Relaxed structures: Pt3Sn(111) on SrO-ended SrTiO3(001) (cubic perovskite structure)

The metal film is strained to fit the substrate, and the learned potential PET-MAD placed it. DFT then relaxed the substrate's upper half and the film's two nearest planes, with the rest of the film rigid.

The strained film alone (36 Pt and 12 Sn atoms), relaxed in r2SCAN+rVV10:
48
Lattice="3.8971 3.8971 0 -11.6912 7.7941 0 0 0 31.0669" pbc="T T F"
Sn -2.546 2.557 17.925
Sn -9.043 9.059 17.925
Sn -3.842 7.753 17.968
Pt 0.051 1.915 18.354
Pt 1.995 3.859 18.364
Pt -0.598 4.507 18.363
Pt -3.194 5.161 18.364
Pt -5.799 5.809 18.389
Pt -8.398 6.466 18.376
Pt -1.233 7.108 18.358
Pt -6.439 8.413 18.373
Pt -7.098 11.008 18.357
Sn -0.374 0.414 20.637
Sn -1.672 5.607 20.64
Sn -6.87 6.91 20.665
Pt 1.582 2.358 20.772
Pt -1.023 3.006 20.797
Pt -3.612 3.656 20.773
Pt -6.217 4.3 20.8
Pt 0.928 4.962 20.794
Pt -4.271 6.261 20.791
Pt -9.469 7.564 20.797
Pt -4.909 8.857 20.756
Pt -7.519 9.504 20.8
Pt -1.465 1.513 23.186
Sn 0.484 3.462 23.186
Pt -2.114 4.111 23.186
Sn -4.712 4.761 23.186
Pt -7.31 5.41 23.186
Pt -0.166 6.06 23.186
Pt -2.764 6.709 23.186
Pt -5.362 7.359 23.186
Pt -7.96 8.008 23.186
Pt -10.558 8.658 23.186
Sn -6.011 9.957 23.186
Pt -8.609 10.606 23.186
Pt 0.051 1.946 25.501
Sn -2.547 2.596 25.501
Pt 1.999 3.895 25.501
Pt -0.599 4.544 25.501
Pt -3.197 5.194 25.501
Pt -5.795 5.843 25.501
Pt -8.393 6.493 25.501
Pt -1.248 7.142 25.501
Sn -3.846 7.792 25.501
Pt -6.444 8.441 25.501
Sn -9.042 9.091 25.501
Pt -7.094 11.039 25.501

The substrate's slab alone (45 O, 15 Sr and 15 Ti atoms), relaxed in r2SCAN+rVV10:
75
Lattice="3.8971 3.8971 0 -11.6912 7.7941 0 0 0 31.0669" pbc="T T F"
O -0.046 1.911 5.501
O -1.991 3.857 5.5
O 1.906 3.857 5.5
O -7.84 5.808 5.501
O -3.943 5.808 5.501
O -0.046 5.808 5.501
O -9.785 7.754 5.5
O -5.888 7.754 5.5
O -1.991 7.754 5.5
O -7.84 9.705 5.501
Ti -1.901 1.997 5.595
Ti 1.996 1.997 5.595
Ti -5.798 5.894 5.595
Ti -1.901 5.894 5.595
Ti -5.798 9.791 5.595
Sr 0.014 0.015 7.338
Sr -3.884 3.912 7.338
Sr 0.013 3.912 7.338
Sr -7.781 7.809 7.338
Sr -3.884 7.809 7.338
O -1.96 1.939 7.431
O 1.937 1.939 7.431
O -5.857 5.836 7.431
O -1.96 5.836 7.431
O -5.857 9.733 7.431
Ti -1.949 1.949 9.405
O 0 1.949 9.405
Ti 1.949 1.949 9.405
O -5.846 3.897 9.405
O -1.949 3.897 9.405
O 1.949 3.897 9.405
O -7.794 5.846 9.405
Ti -5.846 5.846 9.405
O -3.897 5.846 9.405
Ti -1.949 5.846 9.405
O 0 5.846 9.405
O -9.743 7.794 9.405
O -5.846 7.794 9.405
O -7.794 9.743 9.405
Ti -5.846 9.743 9.405
O -1.95 1.948 11.323
O 1.948 1.948 11.323
Sr -3.898 3.896 11.269
Sr -0.001 3.896 11.269
Sr 3.896 3.896 11.269
O -5.847 5.845 11.323
O -1.95 5.845 11.323
Sr -7.795 7.793 11.269
Sr -3.898 7.793 11.269
O -5.847 9.742 11.323
Ti -1.949 1.948 13.334
O -0.001 1.948 13.283
Ti 1.948 1.948 13.334
O -1.949 3.897 13.283
O 1.948 3.897 13.283
O -7.795 5.845 13.283
Ti -5.846 5.845 13.334
O -3.898 5.845 13.283
Ti -1.949 5.845 13.334
O -0.001 5.845 13.283
O -9.744 7.794 13.283
O -5.846 7.794 13.283
O -1.949 7.794 13.283
O -7.795 9.742 13.283
Ti -5.846 9.742 13.334
Sr -3.898 3.896 15.027
Sr -0.001 3.896 15.027
Sr 3.896 3.896 15.027
Sr -7.795 7.793 15.027
Sr -3.898 7.793 15.027
O -1.949 1.948 15.232
O 1.948 1.948 15.232
O -5.846 5.845 15.232
O -1.949 5.846 15.232
O -5.846 9.743 15.232

The strained film alone (36 Pt and 12 Sn atoms), relaxed in r2SCAN+rVV10:
48
Lattice="3.8971 3.8971 0 -11.6912 7.7941 0 0 0 31.0669" pbc="T T F"
Sn -2.708 2.645 16.901
Sn -4.007 7.841 16.901
Sn -9.203 9.14 16.901
Pt -0.111 2.005 17.384
Pt 1.836 3.941 17.386
Pt -0.758 4.601 17.39
Pt -3.36 5.24 17.386
Pt -5.954 5.9 17.39
Pt -8.557 6.539 17.386
Pt -1.411 7.201 17.384
Pt -6.607 8.5 17.384
Pt -7.253 11.096 17.39
Sn -0.552 0.502 19.67
Sn -1.852 5.698 19.67
Sn -7.048 6.997 19.67
Pt 1.402 2.444 19.781
Pt -1.206 3.097 19.8
Pt -3.794 3.743 19.781
Pt -6.402 4.396 19.8
Pt 0.751 5.052 19.797
Pt -4.445 6.351 19.797
Pt -9.641 7.65 19.797
Pt -5.093 8.939 19.781
Pt -7.701 9.592 19.8
Pt 0.95 0.951 22.195
Pt -1.648 1.601 22.195
Pt 2.899 2.9 22.195
Sn 0.301 3.549 22.195
Pt -2.297 4.199 22.195
Sn -4.895 4.848 22.195
Pt -7.493 5.498 22.195
Pt -0.349 6.147 22.195
Pt -2.947 6.797 22.195
Pt -5.545 7.446 22.195
Pt -8.143 8.096 22.195
Sn -6.194 10.044 22.195
Pt -0.132 2.034 24.51
Sn -2.73 2.683 24.51
Pt 1.816 3.982 24.51
Pt -0.782 4.632 24.51
Pt -3.38 5.281 24.51
Pt -5.978 5.931 24.51
Pt -8.576 6.58 24.51
Pt -1.431 7.23 24.51
Sn -4.029 7.879 24.51
Pt -6.627 8.529 24.51
Sn -9.225 9.178 24.51
Pt -7.277 11.127 24.51
